Relaxed structures: BaAl2S2Se2

The amount of As in BaAl2S2Se2 was varied, by putting it in place of one Se atom in cells of 56 and 14 atoms. In each cell the atoms and the lattice relaxed.

As substituting for Se in BaAl2S2Se2 (Cccm), 6.25% As, spin-polarized, relaxed in HSE06:
56
Lattice="-12.1869 -0.0353 0 6.0935 0.0176 11.2573 6.126 11.3125 0" pbc="T T T"
S -10.767 1.079 0.009
S -4.654 1.096 -0.001
Al -9.183 2.682 0.015
Al 0.059 2.939 0.015
S -4.47 4.525 -0.001
S 1.643 4.542 0.009
S -1.609 6.757 0.008
Al -0.022 8.356 0.005
Al -2.975 8.577 0.005
S -1.389 10.177 0.008
Se -7.593 2.793 1.81
Se -1.531 2.828 1.81
Se -4.554 8.469 1.808
Se 1.557 8.464 1.808
Ba -6.093 -0.014 2.823
Ba -3.031 5.635 2.823
Ba 3.158 5.669 2.784
Ba 6.031 11.3 2.784
Se -4.562 2.81 3.828
As 1.532 2.828 3.755
Se -1.499 8.467 3.807
Se 4.595 8.484 3.814
S -7.522 1.138 5.632
Al -2.996 2.689 5.642
Al -0.04 2.84 5.649
Al 3.103 2.817 5.649
Al -6.128 2.932 5.642
S -1.602 4.483 5.632
S -4.436 6.758 5.625
S 1.654 6.753 5.608
Al 0.068 8.356 5.618
Al 6.167 8.394 5.626
Al -3.066 8.577 5.618
Al 3.022 8.575 5.626
S 1.439 10.175 5.625
S 7.535 10.216 5.608
S -1.451 1.049 5.667
S 4.514 4.608 5.667
Se -1.499 8.467 7.431
Se 4.595 8.484 7.434
Se -4.562 2.81 7.454
Se 1.532 2.828 7.476
Ba -6.103 -0.005 8.432
Ba -3.021 5.626 8.432
Ba 3.056 5.662 8.455
Ba 6.133 11.307 8.455
Se 1.556 8.494 9.443
Se 7.633 8.475 9.443
Se -1.526 2.803 9.453
Se 4.589 2.853 9.453
Al 3.005 2.734 11.248
Al 0.058 2.923 11.248
S -1.588 6.757 11.239
Al -0.018 8.373 11.245
Al 9.207 8.596 11.245
S 10.777 10.212 11.239

As substituting for Se in BaAl2S2Se2 (Cccm), 6.25% As, spin-polarized, relaxed in PBEsol:
56
Lattice="-12.1354 -0.0345 0 6.0677 0.0173 10.9878 6.0999 11.1406 0" pbc="T T T"
S -10.725 1.022 0.007
S -4.633 1.039 0.003
Al -9.143 2.635 0.018
Al 0.058 2.901 0.018
S -4.453 4.497 0.003
S 1.64 4.514 0.007
S -1.605 6.614 0.008
Al -0.021 8.223 0.006
Al -2.965 8.454 0.006
S -1.38 10.062 0.008
Se -7.563 2.747 1.825
Se -1.522 2.789 1.825
Se -4.535 8.344 1.822
Se 1.549 8.332 1.822
Ba 3.133 5.576 2.729
Ba 6.017 11.135 2.729
Ba -6.064 -0.016 2.755
Ba -3.021 5.552 2.755
As 1.525 2.785 3.588
Se -4.543 2.768 3.676
Se -1.493 8.338 3.662
Se 4.575 8.355 3.67
S -1.451 0.979 5.532
S -7.503 1.095 5.484
Al -2.983 2.638 5.5
Al -0.029 2.775 5.499
Al 3.079 2.796 5.499
Al -6.102 2.897 5.5
S -1.582 4.441 5.484
S 4.501 4.591 5.532
S -4.415 6.615 5.494
S 1.648 6.612 5.477
Al 0.066 8.226 5.485
Al 6.138 8.261 5.495
Al -3.052 8.451 5.485
Al 3.012 8.45 5.495
S 1.43 10.061 5.494
S 7.502 10.099 5.477
Se -4.543 2.768 7.323
Se 1.525 2.785 7.347
Se -1.493 8.338 7.311
Se 4.575 8.355 7.315
Ba -6.085 -0.002 8.231
Ba -3 5.538 8.231
Ba 3.038 5.579 8.256
Ba 6.112 11.132 8.256
Se -1.52 2.755 9.174
Se 4.57 2.815 9.174
Se 7.601 8.34 9.162
Se 1.549 8.37 9.162
Al 2.994 2.69 10.982
Al 0.056 2.88 10.982
S -1.58 6.614 10.971
Al -0.017 8.244 10.978
Al 9.166 8.467 10.978
S 10.73 10.097 10.971

As substituting for Se in BaAl2S2Se2 (Cccm), 6.25% As, spin-polarized, relaxed in r2SCAN:
56
Lattice="-12.1824 -0.0328 0 6.0912 0.0164 11.2766 6.1216 11.2825 0" pbc="T T T"
S -10.757 1.07 0.006
Al -9.179 2.68 0.012
Al 0.058 2.928 0.012
S 1.636 4.538 0.006
S -1.603 6.731 0.008
Al -0.024 8.339 0.006
Al -2.976 8.552 0.006
S -1.397 10.159 0.008
Se -7.591 2.786 1.809
Se -1.531 2.822 1.809
Se -4.554 8.449 1.811
Se 1.554 8.442 1.811
Ba -6.09 -0.014 2.827
Ba -3.032 5.622 2.827
Ba 3.149 5.649 2.793
Ba 6.034 11.275 2.793
Se -4.561 2.804 3.835
As 1.53 2.821 3.768
Se -1.5 8.445 3.815
Se 4.591 8.462 3.822
S -7.531 1.13 5.639
S -1.591 4.479 5.639
S -4.443 6.733 5.636
S 1.644 6.727 5.619
Al 0.066 8.339 5.629
Al 6.163 8.375 5.636
Al 3.02 8.549 5.636
Al -3.066 8.552 5.629
S 1.443 10.158 5.636
S 7.538 10.196 5.619
S -1.459 1.037 5.678
Al -2.995 2.686 5.65
Al -0.037 2.824 5.659
Al 3.098 2.817 5.659
Al -6.127 2.922 5.65
S 4.519 4.604 5.678
Se -1.5 8.445 7.444
Se 4.591 8.462 7.446
Se -4.561 2.804 7.463
Se 1.53 2.821 7.49
Ba -6.103 -0.004 8.448
Ba -3.019 5.613 8.448
Ba 3.053 5.649 8.47
Ba 6.129 11.275 8.47
Se -1.525 2.795 9.468
Se 4.586 2.846 9.468
Se 1.553 8.473 9.461
Se 7.629 8.451 9.461
S 1.445 1.102 11.275
Al 3.003 2.731 11.266
Al 0.058 2.911 11.266
S 1.616 4.539 11.275
S -1.582 6.731 11.261
Al -0.02 8.356 11.266
Al 9.202 8.568 11.266
S 10.765 10.192 11.261

As substituting for Se in BaAl2S2Se2 (Cccm), 25% As, spin-polarized, relaxed in HSE06:
14
Lattice="-6.1171 -0.0657 0 -2.9981 5.5885 0 0 0 -11.3133" pbc="T T T"
Se -1.499 2.794 -9.513
Ba 0 0 -8.539
As -4.558 2.761 -7.523
S -1.437 1.072 -5.637
Al -2.981 2.735 -5.634
Al -6.134 2.787 -5.634
S -7.678 4.451 -5.637
Se -4.558 2.761 -3.809
Ba 0 0 -2.828
Se -1.499 2.794 -1.805
S -4.655 1.048 -0.003
Al -3.08 2.664 -0.002
Al -6.035 2.859 -0.002
S -4.46 4.475 -0.003

As substituting for Se in BaAl2S2Se2 (Cccm), 25% As, spin-polarized, relaxed in PBEsol:
14
Lattice="-6.1057 -0.0398 0 -3.0155 5.5205 0 0 0 -10.9612" pbc="T T T"
S -4.661 1.016 -10.959
S -4.46 4.465 -10.959
Al -3.085 2.637 -10.95
Al -6.036 2.844 -10.95
Se -1.508 2.76 -9.14
Ba 0 0 -8.217
As -4.561 2.74 -7.373
S -1.442 1.025 -5.461
Al -2.986 2.693 -5.493
Al -6.135 2.788 -5.493
S -7.68 4.456 -5.461
Se -4.561 2.74 -3.657
Ba 0 0 -2.735
Se -1.508 2.76 -1.803

As substituting for Se in BaAl2S2Se2 (Cccm), 25% As, spin-polarized, relaxed in r2SCAN:
14
Lattice="-6.1143 -0.0583 0 -3.0033 5.571 0 0 0 -11.3489" pbc="T T T"
Se -1.502 2.785 -9.55
Ba 0 0 -8.558
As -4.559 2.756 -7.538
S -1.448 1.06 -5.654
Al -2.985 2.732 -5.653
Al -6.133 2.78 -5.653
S -7.669 4.453 -5.654
Se -4.559 2.756 -3.824
Ba 0 0 -2.832
Se -1.502 2.785 -1.81
S -4.651 1.04 -0.005
Al -3.082 2.661 -0.005
Al -6.036 2.851 -0.005
S -4.467 4.473 -0.005
